Relaxed structures: Fm-3m MgO(100) on Pm-3m K3AuO(110)

9 cells of MgO(100) on 2 of K3AuO(110), with [02-1] along [1-11]; the film is strained by +1.2% and −4.6% in the plane and +1.1% along its normal. The learned potential PET-MAD placed the film on the substrate, for up to three pairs of terminations. DFT then relaxed up to 6 Å on each side of the interface, with the rest of the substrate held and the rest of the film rigid, and the same atoms of each slab alone.

The interface (12 Au, 36 K, 81 Mg and 93 O atoms), relaxed in r2SCAN+rVV10:
222
Lattice="5.1855 7.3334 0 -5.1855 7.3334 0 0 0 53.76" pbc="T T F"
K -2.598 9.396 6.87
K 2.588 9.396 6.87
K 0.002 6.961 8.234
K 0.002 14.295 8.234
O -2.595 7.414 8.264
O 2.59 7.414 8.264
Au -0.004 3.418 8.508
Au -0.004 10.751 8.508
K -2.596 5.343 9.925
K 2.589 5.343 9.925
K -2.593 8.979 10.314
K 2.592 8.979 10.314
Au 0 0 11.94
O -2.593 3.667 11.94
K 0 3.667 11.94
O 2.593 3.667 11.94
Au 0 7.333 11.94
K 0 11 11.94
K -2.593 5.5 13.773
K 2.593 5.5 13.773
K -2.593 9.167 13.773
K 2.593 9.167 13.773
K 0 0 15.606
Au 0 3.667 15.606
O -2.593 7.333 15.606
K 0 7.333 15.606
O 2.593 7.333 15.606
Au 0 11 15.606
K -2.593 5.5 17.44
K 2.593 5.5 17.44
K -2.593 9.167 17.44
K 2.593 9.167 17.44
Au 0 0 19.273
O -2.593 3.667 19.273
K 0 3.667 19.273
O 2.593 3.667 19.273
Au 0 7.333 19.273
K 0 11 19.273
K -2.593 5.5 21.106
K 2.593 5.5 21.106
K -2.593 9.167 21.106
K 2.593 9.167 21.106
K -0.017 0.054 22.838
K 0.022 7.381 22.823
Au 0.004 3.641 22.915
O -2.591 7.335 22.947
Au -0.012 10.966 22.93
O 2.596 7.342 22.991
K -2.602 5.347 24.528
K 2.575 5.335 24.688
K -2.583 9.13 24.846
K 2.622 9.188 24.991
Au -0.087 7.274 25.998
Au -5.036 7.404 26.027
K -0.099 10.683 26.858
O 2.701 4.193 27.185
O 2.472 10.889 27.185
K 0.089 3.502 27.251
K -2.575 6.045 27.517
K 2.663 6.732 27.458
Mg 2.065 10.555 29.207
Mg -2.171 11.367 29.229
O -0.055 10.965 29.614
O 1.68 8.491 29.783
O -1.175 2.813 29.899
O 1.037 4.461 29.887
O -2.946 5.302 29.913
O 3.367 6.101 29.86
O -0.673 6.894 29.921
O -4.675 7.699 29.943
Mg -0.338 8.961 29.941
O -2.377 9.339 29.893
Mg 3.692 8.14 30.032
Mg 0.192 12.967 29.982
Mg 0.825 2.405 30.064
Mg -0.953 4.847 30.08
Mg 1.331 6.479 30.054
Mg -2.672 7.348 30.106
Mg 3.382 6.035 32.047
O -0.352 8.944 32.028
Mg -0.068 10.968 32.027
O 0.214 12.994 32.046
O 0.789 2.413 32.09
Mg -1.265 2.834 32.075
Mg 1.126 4.439 32.075
O -0.928 4.864 32.094
Mg -2.967 5.22 32.065
O 1.366 6.502 32.071
Mg -0.651 6.91 32.113
O -2.665 7.313 32.108
Mg -4.687 7.702 32.113
O 3.667 8.113 32.07
Mg 1.66 8.578 32.052
Mg -2.357 9.399 32.069
O 1.933 10.564 32.145
O -2.072 11.38 32.148
Mg 0.794 2.421 34.209
O -1.22 2.821 34.207
O 1.078 4.459 34.206
Mg -0.936 4.859 34.209
O -2.952 5.277 34.206
O 3.389 6.091 34.202
Mg 1.376 6.494 34.205
O -0.644 6.905 34.199
Mg -2.665 7.308 34.211
O -4.686 7.709 34.199
Mg 3.665 8.12 34.205
O 1.653 8.523 34.202
Mg -0.356 8.947 34.211
O -2.374 9.337 34.207
Mg 1.939 10.567 34.208
O -0.07 10.971 34.217
Mg -2.08 11.382 34.209
Mg 0.214 12.998 34.208
O 0.793 2.418 36.328
Mg -1.224 2.826 36.328
Mg 1.081 4.455 36.328
O -0.936 4.863 36.328
Mg -2.952 5.27 36.328
Mg 3.386 6.085 36.328
O 1.369 6.492 36.328
Mg -0.647 6.9 36.328
O -2.664 7.307 36.328
Mg -4.681 7.715 36.328
O 3.674 8.122 36.328
Mg 1.657 8.53 36.328
O -0.359 8.937 36.328
Mg -2.376 9.344 36.328
O 1.945 10.566 36.328
Mg -0.071 10.974 36.328
O -2.088 11.381 36.328
O 0.217 13.011 36.328
Mg 0.793 2.418 38.443
O -1.224 2.826 38.443
O 1.081 4.455 38.443
Mg -0.936 4.863 38.443
O -2.952 5.27 38.443
O 3.386 6.085 38.443
Mg 1.369 6.492 38.443
O -0.647 6.9 38.443
Mg -2.664 7.307 38.443
O -4.681 7.715 38.443
Mg 3.674 8.122 38.443
O 1.657 8.53 38.443
Mg -0.359 8.937 38.443
O -2.376 9.344 38.443
Mg 1.945 10.566 38.443
O -0.071 10.974 38.443
Mg -2.088 11.381 38.443
Mg 0.217 13.011 38.443
O 0.793 2.418 40.558
Mg -1.224 2.826 40.558
Mg 1.081 4.455 40.558
O -0.936 4.863 40.558
Mg -2.952 5.27 40.558
Mg 3.386 6.085 40.558
O 1.369 6.492 40.558
Mg -0.647 6.9 40.558
O -2.664 7.307 40.558
Mg -4.681 7.715 40.558
O 3.674 8.122 40.558
Mg 1.657 8.53 40.558
O -0.359 8.937 40.558
Mg -2.376 9.344 40.558
O 1.945 10.566 40.558
Mg -0.071 10.974 40.558
O -2.088 11.381 40.558
O 0.217 13.011 40.558
Mg 0.791 2.417 42.675
O -1.225 2.825 42.657
O 1.079 4.454 42.657
Mg -0.937 4.861 42.675
O -2.954 5.269 42.657
O 3.384 6.084 42.657
Mg 1.367 6.491 42.675
O -0.649 6.899 42.657
Mg -2.666 7.306 42.675
O -4.682 7.713 42.657
Mg 3.672 8.121 42.675
O 1.655 8.528 42.657
Mg -0.361 8.935 42.675
O -2.378 9.343 42.657
Mg 1.944 10.565 42.675
O -0.073 10.973 42.657
Mg -2.09 11.38 42.675
Mg 0.215 13.009 42.675
O 0.79 2.416 44.767
Mg -1.226 2.823 44.785
Mg 1.078 4.453 44.785
O -0.939 4.86 44.767
Mg -2.955 5.268 44.785
Mg 3.383 6.082 44.785
O 1.366 6.49 44.767
Mg -0.65 6.897 44.785
O -2.667 7.305 44.767
Mg -4.683 7.712 44.785
O 3.671 8.12 44.767
Mg 1.654 8.527 44.785
O -0.363 8.934 44.767
Mg -2.379 9.342 44.785
O 1.942 10.564 44.767
Mg -0.074 10.971 44.785
O -2.091 11.379 44.767
O 0.214 13.008 44.767
Mg 0.79 2.415 46.892
O -1.227 2.822 46.905
O 1.078 4.452 46.905
Mg -0.939 4.859 46.892
O -2.955 5.267 46.905
O 3.383 6.082 46.905
Mg 1.366 6.489 46.892
O -0.65 6.896 46.905
Mg -2.667 7.304 46.892
O -4.684 7.711 46.905
Mg 3.671 8.118 46.892
O 1.654 8.526 46.905
Mg -0.363 8.933 46.892
O -2.379 9.341 46.905
Mg 1.942 10.563 46.892
O -0.074 10.97 46.905
Mg -2.091 11.378 46.892
Mg 0.214 13.007 46.892

The strained slab of Fm-3m MgO(100) alone (81 Mg and 81 O atoms), relaxed in r2SCAN+rVV10:
162
Lattice="5.1855 7.3334 0 -5.1855 7.3334 0 0 0 30.24" pbc="T T F"
O -1.222 2.835 6.621
O 1.082 4.465 6.621
O -2.951 5.279 6.621
O 3.387 6.094 6.621
O -0.646 6.909 6.621
O -4.679 7.724 6.621
O 1.658 8.539 6.621
O -2.375 9.354 6.621
O -0.07 10.983 6.621
Mg 0.794 2.428 6.66
Mg -0.934 4.872 6.66
Mg 1.37 6.502 6.66
Mg -2.663 7.316 6.66
Mg 3.675 8.131 6.66
Mg -0.358 8.946 6.66
Mg 1.946 10.576 6.66
Mg -2.087 11.391 6.66
Mg 0.218 13.02 6.66
O 0.794 2.428 8.767
Mg -1.222 2.835 8.761
Mg 1.082 4.465 8.761
O -0.934 4.872 8.767
Mg -2.951 5.279 8.761
Mg 3.387 6.094 8.761
O 1.371 6.502 8.767
Mg -0.646 6.909 8.761
O -2.663 7.317 8.767
Mg -4.679 7.724 8.761
O 3.675 8.131 8.767
Mg 1.659 8.539 8.761
O -0.358 8.946 8.767
Mg -2.374 9.354 8.761
O 1.947 10.576 8.767
Mg -0.07 10.983 8.761
O -2.086 11.391 8.767
O 0.218 13.02 8.767
Mg 0.795 2.428 10.885
O -1.222 2.835 10.885
O 1.083 4.465 10.885
Mg -0.934 4.872 10.885
O -2.95 5.28 10.885
O 3.387 6.094 10.885
Mg 1.371 6.502 10.885
O -0.646 6.909 10.885
Mg -2.662 7.317 10.885
O -4.679 7.724 10.885
Mg 3.675 8.132 10.885
O 1.659 8.539 10.885
Mg -0.358 8.946 10.885
O -2.374 9.354 10.885
Mg 1.947 10.576 10.885
O -0.07 10.983 10.885
Mg -2.086 11.391 10.885
Mg 0.218 13.021 10.886
O 0.795 2.428 13.005
Mg -1.222 2.835 13.005
Mg 1.083 4.465 13.005
O -0.934 4.872 13.005
Mg -2.95 5.28 13.005
Mg 3.388 6.095 13.005
O 1.371 6.502 13.005
Mg -0.646 6.91 13.005
O -2.662 7.317 13.005
Mg -4.679 7.724 13.005
O 3.676 8.132 13.005
Mg 1.659 8.539 13.005
O -0.358 8.947 13.005
Mg -2.374 9.354 13.005
O 1.947 10.576 13.005
Mg -0.069 10.984 13.005
O -2.086 11.391 13.005
O 0.219 13.021 13.005
Mg 0.795 2.428 15.12
O -1.222 2.835 15.12
O 1.083 4.465 15.12
Mg -0.934 4.872 15.12
O -2.95 5.28 15.12
O 3.388 6.095 15.12
Mg 1.371 6.502 15.12
O -0.646 6.91 15.12
Mg -2.662 7.317 15.12
O -4.679 7.724 15.12
Mg 3.676 8.132 15.12
O 1.659 8.539 15.12
Mg -0.358 8.947 15.12
O -2.374 9.354 15.12
Mg 1.947 10.576 15.12
O -0.069 10.984 15.12
Mg -2.086 11.391 15.12
Mg 0.219 13.021 15.12
O 0.795 2.428 17.235
Mg -1.222 2.835 17.235
Mg 1.083 4.465 17.235
O -0.934 4.872 17.235
Mg -2.95 5.28 17.235
Mg 3.388 6.095 17.235
O 1.371 6.502 17.235
Mg -0.646 6.91 17.235
O -2.662 7.317 17.235
Mg -4.679 7.724 17.235
O 3.676 8.132 17.235
Mg 1.659 8.539 17.235
O -0.358 8.947 17.235
Mg -2.374 9.354 17.235
O 1.947 10.576 17.235
Mg -0.069 10.984 17.235
O -2.086 11.391 17.235
O 0.219 13.021 17.235
O -1.224 2.834 19.334
O 1.081 4.464 19.334
O -2.952 5.279 19.334
O 3.386 6.093 19.334
O -0.647 6.908 19.334
O -4.681 7.723 19.334
O 1.657 8.538 19.334
O -2.376 9.353 19.334
O -0.071 10.982 19.334
Mg 0.793 2.426 19.352
Mg -0.935 4.871 19.352
Mg 1.369 6.501 19.352
Mg -2.664 7.316 19.352
Mg 3.674 8.13 19.352
Mg -0.359 8.945 19.352
Mg 1.945 10.575 19.352
Mg -2.088 11.39 19.352
Mg 0.217 13.019 19.352
O 0.792 2.426 21.445
O -0.937 4.87 21.445
O 1.368 6.5 21.445
O -2.665 7.314 21.445
O 3.673 8.129 21.445
O -0.361 8.944 21.445
O 1.944 10.574 21.445
O -2.089 11.389 21.445
O 0.216 13.018 21.445
Mg -1.224 2.833 21.463
Mg 1.08 4.463 21.463
Mg -2.953 5.277 21.463
Mg 3.385 6.092 21.463
Mg -0.648 6.907 21.463
Mg -4.681 7.722 21.463
Mg 1.656 8.537 21.463
Mg -2.377 9.351 21.463
Mg -0.072 10.981 21.463
Mg 0.792 2.424 23.569
O -1.225 2.832 23.582
O 1.08 4.462 23.582
Mg -0.937 4.869 23.569
O -2.953 5.277 23.582
O 3.385 6.091 23.582
Mg 1.368 6.498 23.569
O -0.649 6.906 23.582
Mg -2.665 7.313 23.569
O -4.682 7.721 23.582
Mg 3.672 8.128 23.569
O 1.656 8.536 23.582
Mg -0.361 8.943 23.569
O -2.377 9.351 23.582
Mg 1.944 10.572 23.569
O -0.072 10.98 23.582
Mg -2.089 11.387 23.569
Mg 0.215 13.017 23.569
